Relaxed structures from a DFT study of the gas-phase ligand exchange Pt(MeCp)(CH3)3 + AlH(CH3)2 → PtH(MeCp)(CH3)2 + Al(CH3)3

They can include metastable forms and fragments. Learned potentials proposed many of the starting structures.

The products' complex (1 Al, 11 C, 23 H and 1 Pt atoms, singlet), relaxed in ωB97X-D3(BJ):
36
pbc="F F F"
Pt 0.818 0.512 0.442
C -2.425 -1.137 -0.653
H -2.861 -0.685 0.253
H -2.014 -2.122 -0.375
H -3.274 -1.34 -1.332
C 1.532 2.444 0.6
H 1.874 2.599 1.634
H 0.764 3.191 0.364
H 2.38 2.576 -0.089
C -0.83 1.292 1.404
H -0.501 1.747 2.35
H -1.533 0.475 1.615
H -1.342 2.052 0.801
C -0.25 -1.915 2.514
H -1.191 -2.035 1.959
H -0.411 -1.188 3.323
H 0.006 -2.884 2.971
C 0.852 -1.469 1.601
C 0.965 -1.76 0.21
H 0.264 -2.354 -0.372
C 2.195 -1.187 -0.275
H 2.561 -1.245 -1.299
C 2.83 -0.54 0.811
H 3.77 0.01 0.767
C 1.993 -0.681 1.971
H 2.212 -0.313 2.973
Al -1.182 0.044 -1.631
C -0.03 -0.796 -3
H 0.835 -0.161 -3.262
H 0.359 -1.793 -2.73
H -0.612 -0.929 -3.93
C -1.889 1.827 -2.101
H -2.636 1.711 -2.909
H -1.117 2.517 -2.484
H -2.404 2.334 -1.268
H 0.291 1.199 -0.855

The reactants' complex (1 Al, 11 C, 23 H and 1 Pt atoms, singlet), relaxed in ωB97X-D3(BJ):
36
pbc="F F F"
Pt 0.223 -0.333 -1.234
C -0.295 -1.441 -2.891
H 0.017 -2.49 -2.748
H -1.386 -1.426 -3.052
H 0.191 -1.07 -3.806
C 2.167 -0.682 -1.724
H 2.31 -0.807 -2.806
H 2.427 -1.62 -1.208
H 2.817 0.125 -1.358
C 0.46 1.292 -2.431
H 1.275 1.931 -2.069
H -0.498 1.833 -2.359
H 0.648 1.006 -3.474
C -2.569 1.618 1.093
H -2.542 1.885 2.159
H -3.615 1.656 0.749
H -2.011 2.391 0.54
C -1.98 0.259 0.855
C -1.241 -0.522 1.805
H -1.264 -0.357 2.887
C -0.897 -1.772 1.169
H -0.364 -2.6 1.638
C -1.389 -1.749 -0.137
H -1.399 -2.596 -0.822
C -2.041 -0.47 -0.35
H -2.64 -0.193 -1.219
Al 0.714 0.334 1.585
C 2.123 -0.92 2.122
H 2.22 -1.78 1.438
H 1.934 -1.326 3.132
H 3.105 -0.418 2.163
C 0.676 2.097 2.453
H 0.445 2.007 3.529
H 1.669 2.574 2.383
H -0.053 2.802 2.02
H 0.762 0.764 -0.034

An intermediate (1 Al, 11 C, 23 H and 1 Pt atoms, singlet), relaxed in ωB97X-D3(BJ):
36
pbc="F F F"
Pt -0.196 -0.526 -0.573
C -0.662 -1.742 -2.189
H -0.456 -1.247 -3.15
H -1.736 -1.99 -2.151
H -0.098 -2.687 -2.161
C 1.736 -1.108 -0.861
H 2.004 -0.883 -1.902
H 1.848 -2.184 -0.673
H 2.37 -0.536 -0.171
C -0.628 -2.328 0.6
H 0.038 -3.103 0.203
H -1.666 -2.565 0.33
H -0.609 -2.526 1.702
C 1.711 2.767 -1.174
H 2.364 1.968 -0.784
H 2.051 2.989 -2.199
H 1.861 3.665 -0.558
C 0.279 2.332 -1.165
C -0.219 1.137 -1.887
H 0.192 0.891 -2.872
C -1.67 1.11 -1.629
H -2.395 0.462 -2.123
C -1.953 2.1 -0.708
H -2.931 2.285 -0.257
C -0.759 2.879 -0.459
H -0.686 3.715 0.239
Al -0.053 -0.634 1.925
C -1.657 -0.129 2.92
H -1.858 -0.793 3.778
H -2.552 -0.131 2.276
H -1.555 0.894 3.323
C 1.645 -1.095 2.779
H 1.493 -1.686 3.699
H 2.307 -1.677 2.119
H 2.2 -0.187 3.075
H 0.236 0.564 0.677
